Relaxed structures: Fm-3m CdF2(111) on C2/m Gd3BiO3(001)

4 cells of CdF2(111) on 2 of Gd3BiO3(001), with [10-1] along [010]; the film is strained by +3.5% and +0.2% in the plane and −2.0% along its normal. The learned potential PET-MAD placed the film on the substrate, for up to three pairs of terminations. DFT then relaxed up to 6 Å on each side of the interface, with the rest of the substrate held and the rest of the film rigid, and the same atoms of each slab alone.

The interface (12 Bi, 24 Cd, 48 F, 36 Gd and 36 O atoms), relaxed in r2SCAN+rVV10:
156
Lattice="3.9347 0 0 0 13.1956 0 0 0 61.44" pbc="T T F"
Gd 0.001 1.031 6.831
O 1.968 1.95 6.809
Gd 1.968 7.629 6.831
O 0.001 8.548 6.809
Bi 0.001 5.165 7.568
Bi 1.968 11.762 7.568
Gd 1.968 2.949 8.78
Gd 0 9.547 8.78
O 0.001 1.729 8.995
O 1.968 8.327 8.995
Gd 1.964 6.307 10.05
Gd 3.931 12.905 10.05
O 1.967 4.032 10.819
O 3.934 10.63 10.819
O 3.934 6.43 11.153
O 1.967 13.028 11.153
Gd 0 4.159 11.981
Gd 1.967 10.757 11.981
O 0 2.176 12.994
O 1.967 8.774 12.994
Gd 1.967 1.044 13.092
Gd 0 7.641 13.092
Bi 1.967 5.292 14.284
Bi 0 11.889 14.284
O 1.967 1.715 15.208
O 0 8.313 15.208
Gd 0 2.79 15.531
Gd 1.967 9.388 15.531
Gd 1.967 0.069 16.772
Gd 0 6.667 16.772
O 0 1.144 17.095
O 1.967 7.742 17.095
Bi 1.967 4.165 18.019
Bi 0 10.763 18.019
Gd 0 1.815 19.212
Gd 1.967 8.413 19.212
O 1.967 0.683 19.309
O 0 7.281 19.309
Gd 0 5.298 20.323
Gd 1.967 11.896 20.323
O 0 3.002 21.204
O 1.967 9.6 21.204
O 1.967 5.502 21.455
O 0 12.1 21.455
Gd 1.967 3.206 22.337
Gd 0 9.804 22.337
O 1.967 1.223 23.35
O 0 7.821 23.35
Gd 0 0.091 23.447
Gd 1.967 6.689 23.447
Bi 0 4.339 24.64
Bi 1.967 10.937 24.64
O 0 0.762 25.564
O 1.967 7.36 25.564
Gd 1.967 1.837 25.887
Gd 0 8.435 25.887
Gd 1.967 5.714 27.128
Gd 0 12.312 27.128
O 1.967 0.191 27.451
O 0 6.789 27.451
Bi 0 3.212 28.375
Bi 1.967 9.81 28.375
Gd 1.967 0.862 29.568
Gd 0 7.46 29.568
O 1.967 6.328 29.665
O 0 12.926 29.665
Gd 1.967 4.345 30.678
Gd 0 10.943 30.678
O 1.97 2.065 31.552
O 3.933 8.663 31.552
O 0.015 4.472 31.835
O 1.952 11.07 31.834
Gd 3.922 2.219 32.694
Gd 1.981 8.817 32.694
O 3.839 0.191 33.64
O 2.065 6.788 33.64
Gd 0.097 5.634 33.863
Gd 1.872 12.232 33.863
Bi 2.054 3.35 35.089
Bi 3.85 9.948 35.089
O 0.163 6.439 35.878
O 1.806 13.037 35.878
Gd 3.793 0.794 36.019
Gd 2.111 7.393 36.019
F 0.718 1.886 37.74
F 1.252 8.484 37.741
F 2.403 5.974 37.887
F 3.502 12.571 37.887
Cd 2.55 3.492 38.121
Cd 3.356 10.089 38.126
Cd 0.452 6.575 38.749
Cd 1.518 13.174 38.749
F 0.591 4.355 39.035
F 1.38 10.954 39.036
F 2.766 1.625 39.442
F 3.137 8.22 39.441
F 0.908 0.148 40.843
F 1.065 6.745 40.843
F 2.805 3.729 40.975
F 3.104 10.329 40.973
Cd 2.911 1.447 41.657
Cd 0.879 4.639 41.658
Cd 2.997 8.046 41.657
Cd 1.095 11.238 41.658
F 0.927 2.435 42.373
F 2.994 5.886 42.424
F 1.046 9.034 42.374
F 2.915 12.482 42.424
F 2.954 1.451 43.94
F 0.987 4.75 43.94
F 2.954 8.049 43.94
F 0.987 11.348 43.94
Cd 0.986 2.545 44.69
Cd 2.953 5.844 44.69
Cd 0.986 9.143 44.69
Cd 2.953 12.442 44.69
F 0.986 0.34 45.439
F 2.953 3.639 45.439
F 0.986 6.938 45.439
F 2.953 10.237 45.439
F 0.987 2.551 46.983
F 2.954 5.85 46.983
F 0.987 9.149 46.983
F 2.954 12.448 46.983
Cd 0.986 0.346 47.733
Cd 2.953 3.645 47.733
Cd 0.986 6.944 47.733
Cd 2.953 10.243 47.733
F 2.953 1.44 48.482
F 0.986 4.739 48.482
F 2.953 8.038 48.482
F 0.986 11.337 48.482
F 0.984 0.377 50.012
F 2.951 3.675 50.012
F 0.984 6.974 50.012
F 2.951 10.273 50.012
Cd 2.952 1.478 50.768
Cd 0.984 4.776 50.768
Cd 2.952 8.075 50.768
Cd 0.984 11.374 50.768
F 0.985 2.577 51.501
F 2.953 5.876 51.501
F 0.985 9.175 51.501
F 2.953 12.474 51.501
F 2.954 1.511 53.042
F 0.987 4.81 53.042
F 2.954 8.109 53.042
F 0.987 11.408 53.042
Cd 0.988 2.614 53.806
Cd 2.956 5.912 53.806
Cd 0.988 9.211 53.806
Cd 2.956 12.51 53.806
F 0.985 0.436 54.546
F 2.953 3.735 54.546
F 0.985 7.034 54.546
F 2.953 10.333 54.546

The strained slab of Fm-3m CdF2(111) alone (24 Cd and 48 F atoms), relaxed in r2SCAN+rVV10:
72
Lattice="3.9347 0 0 0 13.1956 0 0 0 30.24" pbc="T T F"
F 0.993 2.317 6.8
F 2.962 5.616 6.798
F 0.993 8.914 6.8
F 2.962 12.214 6.799
Cd 0.995 0.14 7.541
Cd 2.961 3.439 7.54
Cd 0.995 6.737 7.541
Cd 2.961 10.037 7.54
F 2.962 1.24 8.279
F 0.993 4.537 8.279
F 2.962 7.837 8.279
F 0.993 11.136 8.279
F 0.993 0.174 9.829
F 2.961 3.472 9.828
F 0.993 6.771 9.829
F 2.961 10.07 9.829
Cd 2.96 1.273 10.568
Cd 0.993 4.572 10.568
Cd 2.96 7.871 10.568
Cd 0.993 11.17 10.568
F 0.993 2.373 11.308
F 2.96 5.672 11.308
F 0.993 8.971 11.308
F 2.96 12.27 11.308
F 2.96 1.31 12.847
F 0.992 4.609 12.847
F 2.96 7.908 12.847
F 0.992 11.207 12.847
Cd 0.991 2.404 13.597
Cd 2.959 5.703 13.597
Cd 0.991 9.002 13.597
Cd 2.959 12.301 13.597
F 0.992 0.2 14.346
F 2.959 3.498 14.346
F 0.992 6.797 14.346
F 2.959 10.096 14.346
F 0.992 2.41 15.89
F 2.96 5.709 15.89
F 0.992 9.008 15.89
F 2.96 12.307 15.89
Cd 0.991 0.205 16.64
Cd 2.959 3.504 16.64
Cd 0.991 6.803 16.64
Cd 2.959 10.102 16.64
F 2.959 1.299 17.389
F 0.992 4.598 17.389
F 2.959 7.897 17.389
F 0.992 11.196 17.389
F 0.99 0.236 18.919
F 2.957 3.535 18.919
F 0.99 6.834 18.919
F 2.957 10.132 18.919
Cd 2.957 1.337 19.675
Cd 0.99 4.636 19.675
Cd 2.957 7.934 19.675
Cd 0.99 11.233 19.675
F 0.991 2.436 20.408
F 2.958 5.735 20.408
F 0.991 9.034 20.408
F 2.958 12.333 20.408
F 2.96 1.37 21.949
F 0.992 4.669 21.949
F 2.96 7.968 21.949
F 0.992 11.267 21.949
Cd 0.994 2.473 22.713
Cd 2.961 5.772 22.713
Cd 0.994 9.071 22.713
Cd 2.961 12.37 22.713
F 0.991 0.295 23.453
F 2.958 3.594 23.453
F 0.991 6.893 23.453
F 2.958 10.192 23.453
